Relaxed structures from a DFT study of gaseous SbCl2(NHMe); name: dichloro(methylamido)antimony

They can include metastable forms and fragments. An ion may have rearranged or come apart. Learned potentials proposed many of the starting structures.

The neutral form of SbCl2(NHMe) (1 C, 2 Cl, 4 H, 1 N and 1 Sb atoms, singlet), relaxed in ωB97X-D3(BJ):
9
pbc="F F F"
Sb 0.891 -0.518 -1.652
Cl -0.184 1.484 -2.255
Cl 2.638 0.541 -0.528
C -0.524 0.07 0.958
N -0.137 -0.946 -0.017
H -1.346 0.705 0.61
H 0.335 0.71 1.164
H -0.815 -0.409 1.896
H -0.859 -1.638 -0.175

The cation of SbCl2(NHMe) (1 C, 2 Cl, 4 H, 1 N and 1 Sb atoms, charge +1, doublet), relaxed in ωB97X-D3(BJ):
9
pbc="F F F"
Sb 1.031 -0.471 -1.826
Cl 0.057 1.566 -2.173
Cl 2.657 0.185 -0.362
C -0.574 0.133 0.919
N -0.331 -0.8 -0.131
H -1.65 0.363 0.947
H 0.011 1.04 0.787
H -0.344 -0.346 1.883
H -0.858 -1.671 -0.044

The anion of SbCl2(NHMe) (1 C, 2 Cl, 4 H, 1 N and 1 Sb atoms, charge -1, doublet), relaxed in ωB97X-D3(BJ):
9
pbc="F F F"
Sb 1 0.14 -1.661
Cl -1.143 -0.011 -3.194
Cl 2.889 0.136 0.1
C -0.311 0.07 1.127
N -0.293 -0.464 -0.222
H -0.659 1.114 1.185
H 0.694 0.033 1.548
H -0.967 -0.538 1.763
H -1.211 -0.478 -0.646

The neutral form of SbCl(NHMe) (1 C, 1 Cl, 4 H, 1 N and 1 Sb atoms, doublet), relaxed in ωB97X-D3(BJ):
8
pbc="F F F"
Sb -0.447 1.939 -0.804
Cl -0.107 0.615 -2.735
C 0.44 -0.588 0.555
N -0.549 0.486 0.558
H 0.382 -1.151 1.491
H 0.321 -1.284 -0.283
H 1.443 -0.158 0.491
H -1.484 0.141 0.727

The cation of SbCl(NHMe) (1 C, 1 Cl, 4 H, 1 N and 1 Sb atoms, charge +1, singlet), relaxed in ωB97X-D3(BJ):
8
pbc="F F F"
Sb -0.933 1.728 -0.97
Cl 0.899 1.344 -2.236
C 0.343 -0.716 0.442
N -0.694 0.313 0.304
H 0.84 -0.603 1.407
H -0.119 -1.704 0.388
H 1.075 -0.616 -0.355
H -1.412 0.255 1.022

The anion of SbCl(NHMe) (1 C, 1 Cl, 4 H, 1 N and 1 Sb atoms, charge -1, singlet), relaxed in ωB97X-D3(BJ):
8
pbc="F F F"
Sb -0.647 2.002 -0.534
Cl -1.036 0.679 -2.627
C 0.634 -0.556 0.456
N -0.448 0.383 0.702
H 0.727 -1.28 1.281
H 0.521 -1.12 -0.482
H 1.573 0 0.387
H -1.325 -0.107 0.817
